Relaxed structures: amorphous SiO2/HfO2 with an oxide layer of 75% Be and 25% Tl

Each slab has the added oxide between SiO2 below and HfO2 above. Learned potentials melted, quenched and relaxed it. DFT then relaxed only its middle, for up to 12 steps.

A slab (Be6Hf24O103Si24Tl2), relaxed in r2SCAN:
159
Lattice="10.5 0 0 0 10.5 0 0 0 28" pbc="T T F"
O 0.125 0.099 5.216
O 0.422 7.996 5.274
O 2.744 9.601 5.423
O 8.546 9.056 5.52
O 8.246 1.367 5.641
Si 1.164 9.407 5.682
O 7.656 3.997 5.825
O 8.871 6.288 5.784
Si 9.131 0.048 5.923
Si 9.46 7.758 6.004
O 4.395 0.877 6.373
O 6.388 6.367 6.36
O 4.925 8.612 6.438
Si 7.792 2.586 6.63
Si 7.702 5.45 6.559
Si 3.871 9.848 6.608
O 3.899 6.18 7.081
Si 5.206 7.167 7.121
O 3.931 3.467 7.184
O 6.352 2.299 7.284
O 1.158 9.436 7.294
Si 4.771 2.083 7.416
O 9.624 7.905 7.639
O 9.299 10.493 7.553
O 8.867 2.793 7.842
Si 3.706 4.853 8.016
Si 10.282 9.322 8.1
O 7.91 5.144 8.165
O 3.472 9.816 8.196
O 2.251 5.004 8.715
O 5.641 7.363 8.686
O 4.45 1.598 8.93
Si 8.786 3.986 8.953
O 4.774 5.013 9.218
O 10.248 4.517 9.295
Si 4.326 0.051 9.43
O 10.285 9.439 9.695
O 5.837 9.989 9.794
Si 1.23 4.679 9.909
Si 5.047 6.498 9.952
O 7.949 3.538 10.246
O 3.596 7.15 10.358
Tl 8.327 6.708 10.55
O 1.591 3.29 10.686
O 3.584 0.145 10.861
O 7.765 1.001 10.891
O 1.245 5.976 10.862
O 1.071 0.712 11.127
Si 6.754 10.26 11.139
O 6.008 6.258 11.165
Si 0.453 9.716 11.153
Si 2.298 7.14 11.329
O 1.568 8.571 11.27
Si 8.21 2.455 11.46
Tl 5.27 3.717 11.478
Si 0.841 2.213 11.658
O 9.787 2.525 11.694
O 7.595 8.97 11.67
O 5.738 0.188 12.318
Si 4.135 0.236 12.388
O 9.925 9.7 12.407
O 7.431 2.911 12.752
O 2.668 6.825 12.847
Si 8.662 8.796 12.969
O 3.29 4.266 13.107
O 9.271 7.281 13.061
O 3.816 1.608 13.214
O 1.388 2.384 13.178
O 3.499 9.47 13.162
Si 2.857 2.826 13.69
Be 7.463 3.633 14.076
Be 10.156 6.769 14.175
O 7.96 9.232 14.325
O 6.312 4.618 14.422
Hf 2.705 5.698 14.41
O 0.711 5.636 14.526
Si 3.822 9.117 14.713
O 5.35 9.364 15.027
O 8.529 3.45 15.152
O 3.336 7.615 15.208
Be 6.758 8.751 15.225
O 2.812 3.24 15.27
O 2.853 10.221 15.524
Si 6.116 5.585 15.644
O 6.809 7.077 15.554
O 10.048 7.422 15.621
Be 1.396 0.295 15.946
Be 0.519 5.713 16.141
O 10.477 10.202 16.055
O 4.532 5.458 16.166
Be 0.198 8.653 16.368
O 2.085 5.531 16.658
O 1.892 1.361 17.015
Hf 8.629 3.575 17.008
O 7.041 5.153 17.004
O 9.73 5.34 17.042
Hf 8.486 7.046 16.958
O 7.358 9.05 16.959
O 4.566 1.954 17.104
Hf 3.397 3.667 17.142
O 1.658 8.502 17.11
O 7.449 1.694 17.157
Hf 3.324 7.155 17.335
Hf 3.647 0.21 17.427
O 4.435 8.877 17.42
Hf 8.899 0.133 17.454
O 9.931 2.201 17.651
O 9.736 8.408 17.825
O 5.031 3.847 18.459
O 5.108 6.895 18.505
Hf 6.125 2.003 18.576
Hf 6.162 8.864 18.612
O 5.288 0.192 18.792
Hf 1.008 1.75 18.762
O 10.447 0.047 18.853
O 2.358 3.339 18.856
O 7.655 7.018 18.946
Hf 0.911 8.764 18.933
Hf 6.219 5.347 18.957
O 7.58 3.6 19.062
O 2.379 7.219 19.123
O 7.775 10.404 19.123
O 2.449 10.493 19.093
O 4.296 1.802 20.693
O 9.548 1.803 20.705
O 4.296 5.309 20.698
O 9.547 5.305 20.706
O 4.295 8.801 20.695
O 9.548 8.8 20.705
O 1.769 1.802 20.891
O 7.02 1.803 20.895
O 1.766 5.305 20.885
O 7.021 5.304 20.895
O 1.766 8.799 20.891
O 7.02 8.803 20.897
Hf 2.884 0.051 21.175
Hf 8.136 0.053 21.187
Hf 2.885 3.554 21.173
Hf 8.138 3.553 21.186
Hf 2.886 7.053 21.178
Hf 8.138 7.055 21.189
Hf 0.303 1.801 22.286
Hf 5.546 1.802 22.279
Hf 0.304 5.302 22.287
Hf 5.55 5.303 22.283
Hf 0.301 8.8 22.289
Hf 5.545 8.802 22.283
O 4.253 0.054 22.648
O 4.253 3.554 22.647
O 1.451 0.049 22.708
O 6.694 0.053 22.711
O 9.509 0.054 22.658
O 1.45 3.555 22.702
O 6.694 3.553 22.707
O 9.508 3.553 22.66
O 1.45 7.048 22.709
O 4.252 7.061 22.656
O 6.693 7.051 22.711
O 9.505 7.058 22.666

A slab (Be6Hf24O103Si24Tl2), relaxed in r2SCAN:
159
Lattice="10.5 0 0 0 10.5 0 0 0 28" pbc="T T F"
O 7.008 1.477 5.295
O 7.602 4.289 5.327
O 7.91 9.407 5.38
O 3.692 1.853 5.495
O 3.615 4.779 5.595
O 8.846 6.849 5.553
O 2.352 7.379 5.67
O 5.194 10.15 5.699
O 0.074 8.82 5.903
Si 6.789 10.482 5.939
O 2.514 9.981 5.997
Si 7.038 2.917 6.064
Si 9.007 8.393 6.106
Si 3.836 0.393 6.249
Si 3.943 3.288 6.249
Si 7.943 5.652 6.2
Si 2.973 6.073 6.418
Si 1.629 8.667 6.391
O 6.534 6.389 6.512
O 5.534 3.272 6.605
O 8.116 2.613 7.23
O 1.665 5.462 7.169
O 4.109 6.675 7.424
O 2.869 3.189 7.479
O 8.678 5.124 7.564
O 6.96 10.434 7.56
O 8.649 8.45 7.704
O 0.127 3.354 7.783
Si 5.672 6.67 7.843
O 3.984 0.674 7.854
Si 1.584 4.051 7.947
O 1.655 8.47 8.017
Si 9.042 3.619 8.078
O 6.181 8.06 8.539
Si 7.398 9.168 8.48
O 5.913 5.393 8.812
Si 3.902 0.425 9.442
O 1.514 4.571 9.526
Si 1.748 9.014 9.537
O 8.526 3.347 9.564
O 2.335 0.034 9.708
O 0.199 9.086 9.932
O 7.937 9.399 9.952
O 4.793 9.658 9.965
O 4.386 1.69 10.303
O 2.805 8.099 10.416
Si 5.801 5.568 10.471
Si 9.374 9.581 10.685
O 5.357 7.114 10.812
O 9.376 0.699 10.903
Si 4.355 8.399 10.917
Si 0.995 4.886 11.035
Si 8.475 3.948 11.052
O 4.578 4.73 11.143
O 7.22 5.005 11.1
O 9.979 4.433 11.292
Be 5.166 1.887 11.5
O 0.889 6.362 11.727
O 2.119 4.116 11.949
O 8.346 2.74 12.138
O 9.377 8.79 12.063
Si 9.06 1.303 12.374
Si 3.518 4.877 12.4
O 4.46 9.007 12.427
O 3.13 6.408 12.837
O 5.673 1.982 12.853
O 10.401 0.957 13.235
Tl 2.322 1.219 13.222
Si 1.526 6.698 13.206
O 8.069 0.374 13.319
O 1.121 8.227 13.609
O 4.063 4.106 13.652
Be 4.915 2.945 13.832
Hf 9.729 9.408 13.866
Si 4.756 8.725 14.004
O 5.739 7.424 14.144
O 7.58 5.576 14.616
O 1.177 5.855 14.554
Hf 6.757 1.281 14.665
O 8.335 8.235 14.658
O 3.388 8.879 14.845
O 5.648 9.865 14.821
Si 7.183 7.083 14.903
O 7.855 2.815 15.087
Be 1.831 8.687 15.059
O 5.074 2.315 15.177
O 0.642 9.781 15.372
Tl 10.379 2.745 15.624
Be 7.773 4.357 15.568
Be 1.242 6.25 16.028
O 6.729 7.183 16.518
O 1.614 7.72 16.489
O 9.047 0.272 16.716
O 6.42 0.844 16.708
O 6.335 4.256 16.786
O 8.89 4.616 16.775
O 3.796 0.749 16.945
Hf 5.089 9.667 16.881
O 3.766 4.252 16.99
O 9.429 7.405 17.134
O 4.279 7.735 17.061
Hf 10.27 9.226 17.129
Hf 5.057 2.549 17.174
Hf 5.14 5.878 17.308
O 0.948 5.405 17.381
Be 9.787 5.764 17.484
O 1.357 2.416 17.985
O 6.569 9.332 18.208
Hf 7.837 0.715 18.278
Hf 2.29 4.15 18.332
Hf 2.684 7.888 18.282
O 1.323 9.606 18.326
Hf 2.448 0.832 18.431
Hf 7.76 4.084 18.395
Hf 7.76 7.607 18.356
O 6.488 2.423 18.587
O 8.97 2.422 18.823
O 3.526 6.01 18.8
O 6.423 5.972 18.767
O 3.811 9.499 18.807
O 3.747 2.483 18.88
O 9.034 5.833 18.92
O 9.018 9.391 18.869
O 2.573 0.706 20.496
O 7.823 0.689 20.495
O 2.574 4.2 20.489
O 7.823 4.189 20.49
O 2.573 7.708 20.492
O 7.823 7.692 20.493
O 5.103 0.697 20.688
O 10.352 0.699 20.691
O 5.102 4.197 20.685
O 10.352 4.197 20.691
O 5.102 7.7 20.687
O 10.35 7.702 20.692
Hf 3.987 2.447 20.974
Hf 9.238 2.446 20.977
Hf 3.99 5.949 20.971
Hf 9.24 5.946 20.976
Hf 3.986 9.449 20.978
Hf 9.236 9.449 20.98
Hf 1.323 0.702 22.082
Hf 6.572 0.692 22.08
Hf 1.328 4.199 22.077
Hf 6.575 4.192 22.075
Hf 1.325 7.702 22.079
Hf 6.574 7.692 22.078
O 7.867 2.44 22.448
O 7.872 5.936 22.448
O 2.624 5.952 22.443
O 5.426 2.445 22.502
O 0.177 2.451 22.507
O 2.621 2.455 22.451
O 5.43 5.945 22.499
O 0.183 5.951 22.502
O 5.425 9.445 22.506
O 7.867 9.437 22.454
O 0.176 9.454 22.509
O 2.619 9.453 22.453

A slab (Be6Hf24O103Si24Tl2), relaxed in r2SCAN:
159
Lattice="10.5 0 0 0 10.5 0 0 0 28" pbc="T T F"
O 0.666 5.363 5.172
O 9.705 2.914 5.254
O 2.442 7.147 5.541
O 4.953 0.424 5.612
O 10.183 0.298 5.681
O 7.594 1.298 5.692
O 0.193 8.203 5.778
O 2.316 9.972 5.778
Si 9.18 1.547 6.03
Si 10.303 4.247 5.987
O 4.221 5.457 6.02
Si 0.956 6.766 5.995
O 5.508 2.968 6.147
O 4.506 8.368 6.24
Si 0.749 9.684 6.244
Si 6.073 1.426 6.294
O 6.653 5.391 6.285
Si 3.874 9.891 6.315
O 9.153 5.271 6.446
Si 3.725 6.947 6.477
Si 5.353 4.503 6.664
O 0.578 3.699 7.308
Si 7.882 5.614 7.29
O 9.308 1.839 7.629
O 0.909 6.389 7.594
O 6.154 0.969 7.86
O 7.91 7.113 7.941
O 0.769 9.697 7.877
O 3.804 10.355 7.879
O 3.369 6.848 8.074
O 5.13 4.514 8.286
Si 10.492 2.656 8.404
O 7.689 4.542 8.512
Si 4.909 0.551 8.829
O 1.204 1.643 8.782
Si 2.011 6.292 8.78
O 4.118 2.07 9.142
O 2.621 4.731 9.13
Si 1.029 0.066 9.209
Si 6.228 4.699 9.455
Si 7.645 7.199 9.555
Si 3.651 3.522 9.784
O 10.421 3.212 9.983
O 7.026 8.572 10.045
O 2.385 10.275 10.034
O 6.506 6.145 10.071
O 1.826 7.216 10.079
O 9.071 6.841 10.216
O 10.231 10.157 10.181
O 5.331 10.431 10.196
O 5.182 3.968 10.52
Si 6.509 9.739 11.042
O 7.852 0.181 11.086
O 2.632 3.25 11.053
Si 1.024 2.9 11.273
Si 9.302 10.032 11.499
Si 2.258 0.061 11.649
O 1.184 1.315 11.704
Si 1.78 7.541 11.681
Si 9.409 6.849 11.806
O 0.477 6.713 12.107
O 9.004 8.463 12.147
O 1.59 9.106 12.058
O 3.579 0.298 12.473
O 0.412 3.729 12.502
O 3.035 6.946 12.526
O 5.958 9.514 12.512
O 8.782 5.623 12.589
O 9.576 0.182 12.946
Be 9.806 4.604 13.131
Be 4.763 10.2 13.222
Tl 7.892 2.019 13.268
Tl 4.591 3.723 13.284
Si 3.176 6.754 14.151
Hf 8.984 9.217 14.327
O 0.276 8.295 14.363
O 2.648 2.681 14.515
O 4.721 6.442 14.509
O 9.829 4.264 14.68
O 2.228 5.557 14.65
O 7.697 7.731 14.707
O 4.739 10.358 14.797
O 7.612 0.168 14.948
O 2.797 8.155 14.902
O 7.177 4.774 15.119
Hf 1.256 3.952 15.244
Hf 6.444 6.481 15.484
Si 1.2 8.946 15.52
Be 3.754 9.298 15.539
Be 8.56 4.374 15.57
O 2.32 10.172 15.814
O 10.278 10.048 15.876
Hf 3.023 1.516 16.068
Hf 6.244 10.391 16.335
O 1.112 2.264 16.465
O 4.769 8.853 16.747
O 4.994 1.428 16.942
O 3.654 3.77 16.894
O 1.079 8.085 16.888
O 8.786 4.085 17.063
O 7.83 9.036 17.076
O 1.074 4.694 17.317
O 7.614 1.093 17.548
O 6.446 6.649 17.548
Hf 9.318 10.366 17.558
Be 2.744 4.808 17.751
Be 9.932 4.933 17.896
O 3.072 6.318 18.136
O 2.776 1.478 18.238
O 9.72 6.446 18.329
Hf 4.439 2.736 18.433
Hf 1.103 2.658 18.46
Hf 8.181 2.776 18.489
Hf 7.975 7.64 18.528
Hf 4.517 7.826 18.475
O 9.944 1.457 18.574
Hf 1.261 7.255 18.561
O 6.316 3.473 18.951
O 2.791 8.704 19.026
O 9.689 9.007 18.978
O 2.761 3.884 19.121
O 9.908 3.886 19.129
O 6.253 8.766 19.114
O 1.048 2.497 20.682
O 4.551 2.494 20.677
O 8.05 2.498 20.676
O 1.057 7.747 20.663
O 4.551 7.746 20.674
O 8.05 7.748 20.667
O 1.056 5.022 20.866
O 4.554 5.022 20.867
O 8.054 5.025 20.865
O 1.054 10.277 20.86
O 4.555 10.273 20.873
O 8.052 10.275 20.867
Hf 9.803 9.163 21.146
Hf 2.804 3.906 21.16
Hf 6.304 3.908 21.156
Hf 9.803 3.91 21.161
Hf 2.803 9.159 21.152
Hf 6.304 9.16 21.158
Hf 1.056 6.499 22.25
Hf 1.053 1.242 22.262
Hf 4.554 1.245 22.262
Hf 8.054 1.247 22.26
Hf 4.555 6.493 22.257
Hf 8.055 6.498 22.252
O 2.803 2.539 22.636
O 6.301 2.539 22.631
O 9.797 2.542 22.638
O 2.798 7.791 22.627
O 6.307 7.788 22.63
O 9.805 7.793 22.617
O 2.8 0.096 22.681
O 6.306 0.097 22.688
O 9.806 0.098 22.678
O 2.806 5.348 22.682
O 6.305 5.347 22.68
O 9.806 5.353 22.68

A slab (Be6Hf24O103Si24Tl2), relaxed in r2SCAN:
159
Lattice="10.5 0 0 0 10.5 0 0 0 28" pbc="T T F"
O 9.567 7.525 5.043
O 6.724 8.22 5.022
O 1.742 6.793 5.499
O 4.538 7.1 5.543
Si 8.147 7.855 5.811
Si 0.199 6.823 6.022
Si 5.357 8.448 5.96
O 7.968 3.675 6.192
O 10.166 5.298 6.271
Si 3.17 6.574 6.271
O 4.016 9.436 6.302
O 6.979 1.038 6.484
O 5.403 3.307 6.472
O 3.407 5.007 6.523
O 8.493 9.266 6.593
O 7.877 6.436 6.656
Si 6.842 2.643 6.82
Si 8.683 5.002 6.877
O 6.141 8.973 7.317
Si 7.304 10.127 7.305
Si 4.506 4.257 7.439
O 0.11 7.643 7.423
O 3.148 7.397 7.676
Si 3.329 9.028 7.751
O 1.824 9.548 8
O 6.963 2.756 8.43
O 3.683 3.305 8.45
O 5.345 5.358 8.352
O 8.854 4.557 8.451
Si 0.592 8.653 8.587
O 7.638 0.006 8.832
O 9.391 1.949 9.077
O 1.32 5.038 9.096
O 4.172 9.455 9.067
O 10.077 9.801 9.071
Si 8.344 3.233 9.224
Si 9.033 0.408 9.529
Si 2.62 4.094 9.488
O 1.134 7.649 9.788
Si 5.046 5.747 9.911
O 3.541 5.257 10.132
O 5.151 7.3 10.236
Si 0.939 6.102 10.309
Si 4.694 8.838 10.491
Tl 4.993 1.86 10.663
O 2.041 3.162 10.683
O 8.144 3.601 10.767
O 9.9 6.091 10.774
O 5.894 4.794 10.864
O 5.951 9.629 11.044
O 8.756 0.142 11.125
O 3.355 8.889 11.454
Be 6.95 0.044 11.691
O 1.653 5.519 11.73
Si 7.21 4.535 11.771
O 0.836 9.968 11.787
O 7.744 6.053 12.04
Si 9.215 6.701 12.115
O 9.273 8.317 12.073
O 3.111 0.901 12.202
Si 2.022 3.948 12.154
Si 2.418 9.954 12.25
Si 9.765 9.856 12.264
O 6.617 1.248 12.428
O 3.39 3.493 12.872
O 6.988 3.769 13.124
Be 3.168 2.011 13.221
O 0.92 3.426 13.252
Be 7.062 2.264 13.43
O 9.892 6.228 13.517
O 9.376 0.011 13.627
O 2.382 9.496 13.823
Tl 2.086 6.732 14.426
Be 9.066 1.19 14.567
O 2.367 1.594 14.588
O 7.678 1.877 14.811
Si 1.053 2.73 14.753
O 7.395 7.276 14.963
O 10.225 2.014 15.123
Si 2.433 10.454 15.151
Hf 8.964 6.067 15.277
Be 7.477 2.945 15.866
O 1.502 3.785 15.903
O 8.108 4.415 15.871
O 3.788 10.104 15.94
O 1.088 10.206 15.971
O 0.137 6.293 16.351
Si 7.224 8.04 16.363
O 7.991 9.446 16.371
O 5.84 8.208 17.203
O 6.732 2.923 17.272
O 8.192 6.897 17.286
Hf 1.016 4.894 17.48
O 2.669 1.038 17.794
O 9.574 1.205 17.835
Hf 7.561 4.706 17.917
O 2.838 5.73 17.902
Hf 4.236 10.064 17.912
Hf 0.851 10.443 17.912
O 6.088 0.427 17.961
O 5.75 5.59 17.978
O 9.602 4.421 18.18
O 2.216 8.959 18.247
Hf 8.085 10.243 18.187
Be 4.338 5.045 18.547
O 9.929 9.105 18.468
O 4.342 3.465 18.938
O 1.142 3.456 19
Hf 6.097 2.143 19.127
Hf 6.004 7.308 19.139
Hf 2.666 7.298 19.236
Hf 9.328 7.347 19.168
Hf 2.729 2.281 19.326
Hf 9.639 2.593 19.296
O 4.406 8.553 19.287
O 7.633 8.624 19.334
O 7.702 3.438 19.514
O 0.727 6.504 19.501
O 4.333 0.917 19.725
O 7.771 6.097 19.707
O 0.848 1.012 19.751
O 7.843 1.008 19.777
O 4.304 6.095 19.815
O 2.55 2.115 21.375
O 6.061 2.116 21.372
O 9.555 2.122 21.372
O 2.558 7.364 21.367
O 6.053 7.367 21.369
O 9.554 7.369 21.366
O 2.556 4.835 21.563
O 6.054 4.837 21.559
O 9.555 4.842 21.567
O 2.553 10.087 21.564
O 6.054 10.089 21.568
O 9.553 10.092 21.563
Hf 0.806 5.953 21.849
Hf 4.305 5.953 21.85
Hf 7.804 5.955 21.849
Hf 0.803 0.707 21.856
Hf 4.304 0.701 21.855
Hf 7.804 0.707 21.856
Hf 2.554 3.368 22.957
Hf 6.055 3.369 22.954
Hf 9.554 3.369 22.958
Hf 2.553 8.615 22.953
Hf 6.053 8.616 22.955
Hf 9.553 8.619 22.951
O 0.802 2.074 23.332
O 4.306 2.072 23.324
O 7.808 2.075 23.332
O 0.806 7.323 23.321
O 4.304 7.32 23.325
O 7.803 7.324 23.324
O 0.805 4.516 23.381
O 4.305 4.514 23.38
O 7.802 4.517 23.378
O 0.802 9.764 23.38
O 4.301 9.763 23.383
O 7.804 9.765 23.381

A slab (Be6Hf24O103Si24Tl2), relaxed in r2SCAN:
159
Lattice="10.5 0 0 0 10.5 0 0 0 28" pbc="T T F"
O 8.241 4.316 5.228
O 0.232 5.026 5.347
O 5.349 4.508 5.36
O 10.277 2.437 5.749
O 2.716 5.594 5.761
O 0.695 7.567 5.818
Si 9.689 3.949 5.933
Si 6.854 4.629 6.043
O 0.072 10.287 5.996
O 8.18 1.117 6.19
Si 1.188 6.043 6.165
O 2.595 9.152 6.176
Si 3.985 4.705 6.286
O 5.634 1.477 6.409
Si 9.772 1.103 6.548
O 3.477 3.138 6.525
Si 0.996 9.025 6.484
O 6.851 6.189 6.552
O 5.046 8.304 6.989
Si 7.044 1.832 7.104
Si 4.295 1.884 7.222
O 6.988 3.467 7.194
Si 3.743 9.258 7.326
O 3.729 0.395 7.539
O 4.532 5.652 7.536
Si 5.669 6.847 7.492
O 9.613 4.097 7.561
O 0.929 5.877 7.776
O 0.747 9.041 8.095
O 9.845 1.242 8.199
O 7.288 1.22 8.601
O 4.702 2.615 8.606
Si 10.188 5.199 8.599
O 3.22 8.6 8.719
O 8.946 6.193 8.884
O 6.398 7.083 8.917
Si 8.718 0.972 9.328
Si 1.735 8.813 9.378
O 2.382 3.116 9.767
Si 7.659 6.557 9.782
O 8.932 9.932 9.751
Si 3.914 2.638 10.005
O 0.13 4.427 9.957
O 1.234 7.543 10.259
O 1.871 10.088 10.371
O 4.011 1.152 10.591
O 7.417 5.323 10.748
O 8.684 1.743 10.801
Si 1.438 3.947 10.789
O 7.828 7.84 10.761
O 4.5 3.716 11.068
Si 8.546 9.199 11.119
Si 3.142 0.004 11.332
O 2.144 5.312 11.295
Si 1.417 6.719 11.65
O 4.104 9.287 11.667
O 7.431 10.226 11.916
Si 7.689 1.395 12.048
O 6.43 2.373 11.993
O 1.166 3.011 12.096
O 9.746 8.901 12.123
Be 7.299 5.646 12.176
Si 5.372 3.528 12.398
Be 3.975 8.016 12.403
O 0.081 6.414 12.503
O 2.515 0.743 12.644
O 2.435 7.531 12.643
O 6.117 4.884 12.878
Si 1.489 1.843 13.194
O 7.71 6.67 13.298
O 4.709 7.106 13.445
O 8.012 1.343 13.647
Hf 9.481 7.635 13.65
Be 7.218 10.01 13.607
O 0.122 1.177 13.657
O 4.507 3.095 13.705
Be 6.004 6.278 13.783
O 5.878 10.02 14.244
O 8.479 9.348 14.284
O 2.853 5.046 14.541
O 2.114 2.518 14.584
Hf 2.97 7.092 14.62
Tl 8.061 3.953 14.651
Si 3.368 3.539 14.773
Hf 9.371 0.533 15.002
O 0.658 7.785 15.019
O 3.63 8.847 15.138
O 6.225 5.965 15.311
Si 5.091 9.467 15.501
Tl 0.329 5.045 15.919
Be 7.041 7.19 15.932
O 0.746 0.114 16.079
O 4.014 3.46 16.312
O 8.585 7.074 16.318
O 6.048 8.368 16.319
O 9.265 2.224 16.387
O 3.718 6.505 16.582
O 4.735 0.044 16.665
O 9.073 9.849 16.715
Hf 5.361 5.093 16.887
Hf 0.356 8.623 16.876
O 6.864 3.824 17.14
Hf 0.612 1.703 17.286
O 1.491 3.487 17.526
O 1.038 6.688 17.562
O 6.427 6.417 17.937
Be 5.915 7.994 17.938
O 2.149 8.896 17.853
Hf 8.265 2.967 18.194
O 2.214 1.165 18.278
Hf 3.28 3.027 18.305
Hf 8.413 6.764 18.315
Hf 2.845 6.96 18.273
Hf 3.67 10.267 18.262
O 7.217 1.339 18.427
Hf 8.196 10.17 18.437
O 4.151 4.905 18.687
O 9.191 4.893 18.658
O 4.518 8.355 18.732
O 9.756 8.398 18.737
O 7.151 8.553 18.694
O 9.837 1.411 18.802
O 4.548 1.546 18.873
O 3.263 3.186 20.448
O 8.512 3.18 20.449
O 3.261 6.681 20.448
O 8.511 6.684 20.448
O 3.26 10.18 20.447
O 8.511 10.182 20.449
O 0.542 3.181 20.644
O 5.79 3.181 20.646
O 0.54 6.677 20.645
O 5.79 6.683 20.643
O 0.538 10.18 20.645
O 5.791 10.182 20.645
Hf 4.678 1.431 20.929
Hf 9.927 1.431 20.931
Hf 4.676 4.932 20.931
Hf 9.927 4.929 20.931
Hf 4.676 8.433 20.93
Hf 9.926 8.428 20.93
Hf 2.014 3.181 22.034
Hf 7.264 3.181 22.035
Hf 2.014 6.678 22.034
Hf 7.262 6.682 22.033
Hf 2.013 10.179 22.032
Hf 7.264 10.181 22.035
O 3.31 1.433 22.4
O 8.561 1.434 22.406
O 3.31 4.934 22.407
O 8.558 4.932 22.403
O 3.311 8.431 22.405
O 8.562 8.431 22.407
O 0.869 1.431 22.457
O 6.118 1.431 22.46
O 0.867 4.929 22.461
O 6.117 4.933 22.458
O 0.869 8.429 22.455
O 6.119 8.434 22.457

A slab (Be6Hf24O103Si24Tl2), relaxed in r2SCAN:
159
Lattice="10.5 0 0 0 10.5 0 0 0 28" pbc="T T F"
O 6.974 1.133 5.255
O 4.211 0.313 5.436
O 9.504 0.503 5.445
O 8.792 3.213 5.445
O 1.548 0.157 5.479
Si 8.408 1.641 5.844
O 10.424 8.464 5.973
Si 5.689 0.572 6.106
O 9.564 5.928 6.093
Si 0.152 10.073 6.139
Si 2.854 0.858 6.151
O 3.076 2.492 6.226
Si 8.686 4.574 6.39
O 7.142 5.053 6.372
O 6.045 9.573 6.6
Si 9.586 7.378 6.87
O 4.683 4.481 6.989
O 8.088 7.968 6.969
O 5.433 1.809 7.142
Si 4.251 2.934 7.288
Si 5.97 5.375 7.435
O 8.391 1.663 7.478
O 5.741 6.997 7.514
Si 6.633 8.383 7.513
O 2.651 0.529 7.762
O 0.504 2.255 7.817
O 0.215 10.229 7.774
O 9.149 4.119 7.884
Si 9.465 2.589 8.28
Si 1.196 0.878 8.395
O 10.138 7.206 8.403
O 3.826 2.789 8.828
O 6.43 4.784 8.871
O 6.766 9.087 8.955
O 5.314 0.697 9.92
O 9.232 2.429 9.861
O 1.306 0.601 9.96
Si 10.22 7.425 10.005
Si 4.483 2.095 10.137
Si 5.867 9.681 10.175
Si 6.169 4.686 10.476
O 0.181 5.915 10.539
O 4.669 8.631 10.489
O 5.347 3.322 10.722
O 3.029 6.471 10.721
O 8.945 8.212 10.66
O 5.553 6.131 10.844
O 1.022 8.094 10.79
O 3.278 1.782 11.133
O 9.371 0.317 11.342
Si 9.631 1.927 11.338
Si 1.516 6.573 11.269
Si 4.393 7.197 11.268
Si 1.822 1.181 11.393
O 6.925 9.723 11.416
O 7.362 4.54 11.595
Si 8.518 9.481 11.612
O 0.673 2.312 11.684
O 8.799 2.593 12.526
O 1.807 0.234 12.676
O 1.507 6.027 12.774
O 4.455 7.428 12.839
Si 7.543 3.526 12.894
O 6.268 2.531 13.05
O 8.687 9.107 13.186
Tl 6.875 6.816 13.452
O 3.688 2.261 13.68
Be 1.162 0.449 14.036
Tl 3.87 9.451 14.055
Si 5.166 2.448 14.221
Be 2.462 2.816 14.256
O 7.694 4.312 14.283
Si 1.382 5.423 14.258
O 0.143 4.441 14.497
O 0.468 9.598 14.541
Si 9.31 9.502 14.638
O 2.616 4.374 14.661
O 1.297 1.897 14.851
O 5.48 1.221 15.208
O 5.264 3.855 15.151
O 1.462 6.799 15.168
O 8.766 0.358 15.268
Be 0.306 3.155 15.276
Be 0.541 8.166 15.411
O 9.315 8.049 15.481
Be 6.857 4.136 15.602
Be 3.813 4.238 15.742
O 6.994 5.461 16.666
O 3.476 2.912 16.828
O 7.234 2.92 16.754
O 0.021 2.999 16.812
O 3.716 5.44 16.807
O 3.469 0.302 16.949
O 0.846 8.431 16.91
O 3.715 7.943 17.007
O 6.946 7.986 17.008
O 0.136 0.464 17.115
Hf 8.766 1.327 17.126
O 0.025 5.837 17.15
Hf 8.688 6.742 17.127
O 7 0.358 17.168
Hf 5.249 1.347 17.172
Hf 1.832 1.469 17.292
Hf 1.945 6.722 17.271
Hf 5.346 6.718 17.385
Hf 7.1 4.012 18.467
Hf 3.601 4.075 18.519
Hf 0.001 4.219 18.467
Hf 3.535 9.343 18.498
Hf 0.164 9.434 18.514
Hf 7.056 9.367 18.513
O 8.682 5.242 18.634
O 1.892 5.18 18.653
O 5.373 5.205 18.736
O 5.244 10.401 18.727
O 8.84 10.43 18.684
O 1.872 0.017 18.84
O 5.334 2.664 18.84
O 8.937 7.913 18.759
O 1.837 2.689 18.907
O 8.836 2.69 18.885
O 1.915 7.886 19.004
O 5.351 7.892 19.005
O 0.104 3.797 20.607
O 3.596 3.797 20.604
O 7.107 3.795 20.607
O 0.103 9.045 20.6
O 3.6 9.044 20.599
O 7.108 9.045 20.601
O 0.101 1.269 20.802
O 3.598 1.268 20.799
O 7.104 1.267 20.796
O 0.099 6.516 20.8
O 3.602 6.517 20.799
O 7.1 6.515 20.796
Hf 1.85 2.384 21.09
Hf 5.351 2.381 21.083
Hf 8.852 2.385 21.088
Hf 1.85 7.631 21.081
Hf 5.352 7.632 21.084
Hf 8.851 7.633 21.082
Hf 0.1 5.046 22.193
Hf 3.599 5.045 22.191
Hf 7.101 5.048 22.19
Hf 0.1 10.293 22.187
Hf 3.6 10.293 22.186
Hf 7.103 10.296 22.186
O 1.85 0.939 22.617
O 5.351 0.941 22.609
O 8.85 0.943 22.615
O 1.853 3.749 22.567
O 5.348 3.75 22.555
O 8.856 3.751 22.565
O 1.849 6.193 22.614
O 5.352 6.193 22.617
O 8.847 6.194 22.614
O 1.853 8.996 22.556
O 5.352 9 22.555
O 8.854 8.999 22.557
